Relaxed structures: Sc3Co2Al4

In Sc3Co2Al4, one Al atom in 12 (8-fold site) was replaced by Zn, Ga or Sn. All runs used one cell of 27 atoms, in which the atoms and the lattice relaxed.

Sc3Co2Al4 (P-6), spin-polarized, relaxed in r2SCAN:
{"group": "P-6", "cell": {"a": 7.266, "c": 3.235}, "sites": [["Al", "1f", "2/3", "1/3", 0.5], ["Al", "3k", 0.2569, 0.0047, 0.5], ["Co", "1a", 0, 0, 0], ["Co", "1d", "1/3", "2/3", 0.5], ["Sc", "3j", 0.0331, 0.6196, 0]]}

Sc3Co2Al4 (P-6), spin-polarized, relaxed in HSE06 (doubtful):
{"group": "P-6", "cell": {"a": 7.301, "c": 3.266}, "sites": [["Al", "1d", "1/3", "2/3", 0.5], ["Al", "3k", 0.0036, 0.2593, 0.5], ["Co", "1a", 0, 0, 0], ["Co", "1f", "2/3", "1/3", 0.5], ["Sc", "3j", 0.4122, 0.3807, 0]]}

Zn substituting for Al (8-fold site) in Sc3Co2Al4 (P-6), 1 in 12, spin-polarized, relaxed in r2SCAN:
27
Lattice="7.2518 0.0147 0 -3.6132 6.2717 0 0 0 9.7232" pbc="T T T"
Sc 1.273 2.624 0.003
Sc -2.023 3.901 0.003
Sc 0.785 6.054 0.022
Al 1.844 0.053 1.621
Al 6.321 1.601 1.621
Al 3.63 2.099 1.621
Co -0.056 4.168 1.621
Zn 2.713 4.595 1.621
Sc 1.273 2.624 3.238
Sc -2.023 3.901 3.238
Sc 0.785 6.054 3.219
Co -3.611 6.27 3.256
Al 1.855 0.039 4.856
Al 6.312 1.601 4.855
Al 3.634 2.096 4.853
Co 0.006 4.193 4.86
Al 2.742 4.67 4.883
Co 0.009 0.01 6.482
Sc 1.264 2.592 6.482
Sc -1.993 3.885 6.482
Sc 0.762 6.08 6.482
Al 1.855 0.039 8.109
Al 6.312 1.601 8.11
Al 3.634 2.096 8.111
Co 0.006 4.193 8.104
Al 2.742 4.67 8.081
Co -3.611 6.27 9.708

Zn substituting for Al (8-fold site) in Sc3Co2Al4 (P-6), 1 in 12, spin-polarized, relaxed in PBEsol:
27
Lattice="7.2228 0.017 0 -3.5967 6.2492 0 0 0 9.5703" pbc="T T T"
Sc 1.253 2.615 0.004
Sc -2.008 3.9 0.003
Sc 0.792 6.021 0.023
Al 1.852 0.059 1.595
Al 6.281 1.608 1.595
Al 3.615 2.096 1.595
Co -0.056 4.154 1.595
Zn 2.705 4.565 1.595
Sc 1.253 2.615 3.186
Sc -2.008 3.9 3.187
Sc 0.792 6.021 3.167
Co -3.595 6.247 3.199
Al 1.86 0.048 4.777
Al 6.276 1.605 4.778
Al 3.62 2.09 4.777
Co 0.009 4.18 4.783
Al 2.732 4.638 4.8
Co 0.007 0.003 6.38
Sc 1.248 2.588 6.38
Sc -1.976 3.884 6.38
Sc 0.768 6.046 6.38
Al 1.86 0.048 7.983
Al 6.276 1.605 7.983
Al 3.62 2.09 7.983
Co 0.009 4.18 7.978
Al 2.732 4.638 7.96
Co -3.595 6.247 9.562

Zn substituting for Al (8-fold site) in Sc3Co2Al4 (P-6), 1 in 12, spin-polarized, relaxed in HSE06 (doubtful):
27
Lattice="7.2882 -0.0062 0 -3.6494 6.3124 0 0 0 9.9077" pbc="T T T"
Al 1.865 0.039 1.651
Al 6.351 1.603 1.651
Al 3.651 2.091 1.651
Co -0.081 4.161 1.651
Zn 2.697 4.624 1.651
Co 0.004 0 3.332
Sc 1.35 2.692 3.331
Sc 0.745 6.099 3.31
Sc -2.078 3.874 3.357
Al 1.875 0.019 5.008
Al 6.339 1.604 4.998
Al 3.642 2.085 4.981
Co -0.011 4.209 4.965
Al 2.725 4.689 5.033
Co 0.008 0.012 6.605
Sc 1.267 2.576 6.605
Sc -2.035 3.907 6.605
Sc 0.76 6.119 6.605
Al 1.875 0.019 8.202
Al 6.339 1.604 8.212
Al 3.642 2.085 8.229
Co -0.011 4.209 8.245
Al 2.725 4.689 8.178
Co 0.004 0 9.878
Sc 1.35 2.692 9.879
Sc -2.078 3.874 9.853
Sc 0.745 6.099 9.9

Ga substituting for Al (8-fold site) in Sc3Co2Al4 (P-6), 1 in 12, spin-polarized, relaxed in r2SCAN:
27
Lattice="7.2557 0.0112 0 -3.6181 6.2805 0 0 0 9.7016" pbc="T T T"
Sc 1.273 2.616 0.002
Sc -2.025 3.907 0.006
Sc 0.784 6.072 0.01
Co 3.629 6.272 0.027
Al 1.868 0.053 1.617
Al 6.323 1.63 1.617
Al 3.636 2.096 1.617
Co -0.027 4.187 1.617
Ga 2.704 4.614 1.617
Sc 1.273 2.616 3.232
Sc -2.025 3.907 3.228
Sc 0.784 6.072 3.224
Co 3.629 6.272 3.207
Al 1.843 0.036 4.83
Al 6.316 1.59 4.829
Al 3.633 2.098 4.849
Co 0.006 4.194 4.843
Al 2.741 4.679 4.877
Co 0.009 0.011 6.468
Sc 1.26 2.595 6.468
Sc -1.991 3.886 6.468
Sc 0.744 6.086 6.468
Al 1.843 0.036 8.106
Al 6.316 1.59 8.106
Al 3.633 2.098 8.086
Co 0.006 4.194 8.093
Al 2.741 4.679 8.058

Ga substituting for Al (8-fold site) in Sc3Co2Al4 (P-6), 1 in 12, spin-polarized, relaxed in PBEsol:
27
Lattice="7.2207 0.0109 0 -3.6009 6.25 0 0 0 9.5752" pbc="T T T"
Sc 1.254 2.604 0.002
Sc -2.009 3.897 0.007
Sc 0.785 6.032 0.011
Co 3.611 6.242 0.039
Al 1.875 0.055 1.596
Al 6.276 1.631 1.596
Al 3.617 2.088 1.596
Co -0.025 4.168 1.596
Ga 2.689 4.577 1.596
Sc 1.254 2.604 3.19
Sc -2.009 3.897 3.185
Sc 0.785 6.032 3.181
Co 3.611 6.242 3.153
Al 1.843 0.042 4.766
Al 6.276 1.587 4.766
Al 3.616 2.088 4.787
Co 0.006 4.174 4.778
Al 2.728 4.644 4.807
Co 0.008 0.007 6.383
Sc 1.243 2.589 6.383
Sc -1.973 3.877 6.383
Sc 0.745 6.043 6.383
Al 1.843 0.042 8.001
Al 6.276 1.587 8.001
Al 3.616 2.088 7.98
Co 0.006 4.174 7.989
Al 2.728 4.644 7.96

Sn substituting for Al (8-fold site) in Sc3Co2Al4 (P-6), 1 in 12, spin-polarized, relaxed in r2SCAN (doubtful):
27
Lattice="7.2776 0.0061 0 -3.6335 6.2949 0 0 0 9.7802" pbc="T T T"
Al 1.726 0.062 1.63
Al 6.407 1.5 1.63
Al 3.661 2.049 1.63
Co -0.018 4.186 1.63
Sn 2.796 4.737 1.63
Sc 1.249 2.562 3.3
Sc -1.988 3.9 3.284
Sc 0.734 6.104 3.298
Co 0.02 0.033 3.561
Al 3.638 2.114 4.899
Co 0.012 4.199 4.918
Al 1.926 0.022 4.972
Al 6.284 1.655 4.972
Al 2.703 4.641 4.988
Co 0.006 0.007 6.52
Sc 1.248 2.548 6.52
Sc -2.053 3.94 6.52
Sc 0.804 6.121 6.52
Al 1.926 0.022 8.068
Al 6.284 1.655 8.069
Al 3.638 2.114 8.141
Co 0.012 4.199 8.122
Al 2.703 4.641 8.052
Co 0.02 0.033 9.479
Sc 1.249 2.562 9.74
Sc 0.734 6.104 9.742
Sc -1.988 3.9 9.756

Sn substituting for Al (8-fold site) in Sc3Co2Al4 (P-6), 1 in 12, spin-polarized, relaxed in PBEsol (doubtful: the cells may be in different spin or electronic states, so their differences needn't come from the stated change):
27
Lattice="7.2302 0.0059 0 -3.61 6.2494 0 0 0 9.6973" pbc="T T T"
Al 1.726 0.06 1.616
Al 6.357 1.496 1.616
Al 3.638 2.032 1.616
Co -0.019 4.157 1.616
Sn 2.775 4.693 1.616
Sc 1.232 2.561 3.269
Sc -1.959 3.873 3.251
Sc 0.724 6.043 3.267
Co 0.019 0.031 3.501
Al 3.614 2.098 4.848
Al 1.91 0.025 4.919
Al 6.244 1.641 4.919
Co 0.01 4.169 4.877
Al 2.687 4.609 4.932
Co 0.005 0.006 6.465
Sc 1.234 2.544 6.465
Sc -2.028 3.911 6.465
Sc 0.79 6.065 6.465
Al 1.91 0.025 8.01
Al 6.244 1.641 8.01
Al 2.687 4.609 7.998
Al 3.614 2.098 8.082
Co 0.01 4.169 8.053
Co 0.019 0.031 9.428
Sc 1.232 2.561 9.661
Sc -1.959 3.873 9.678
Sc 0.724 6.043 9.663

Sn substituting for Al (8-fold site) in Sc3Co2Al4 (P-6), 1 in 12, spin-polarized, relaxed in HSE06 (doubtful):
27
Lattice="7.3059 0.0111 0 -3.6433 6.3241 0 0 0 9.8719" pbc="T T T"
Al 1.902 0.025 1.645
Al 6.361 1.648 1.645
Al 3.678 2.072 1.645
Co -0.031 4.211 1.645
Sn 2.732 4.673 1.645
Co 0.048 0.053 3.316
Sc 1.263 2.544 3.316
Sc -2.017 3.921 3.318
Sc 0.714 6.148 3.335
Co 0.02 4.215 4.94
Al 1.873 0.024 4.984
Al 6.347 1.616 4.957
Al 3.653 2.127 4.952
Al 2.744 4.712 4.974
Co 7.302 0.012 6.581
Sc 1.273 2.617 6.581
Sc -2.024 3.917 6.581
Sc 0.771 6.14 6.581
Al 1.873 0.024 8.178
Al 6.347 1.616 8.205
Al 3.653 2.127 8.21
Co 0.02 4.215 8.222
Al 2.744 4.712 8.188
Co 0.048 0.053 9.847
Sc 1.263 2.544 9.847
Sc -2.017 3.921 9.845
Sc 0.714 6.148 9.828
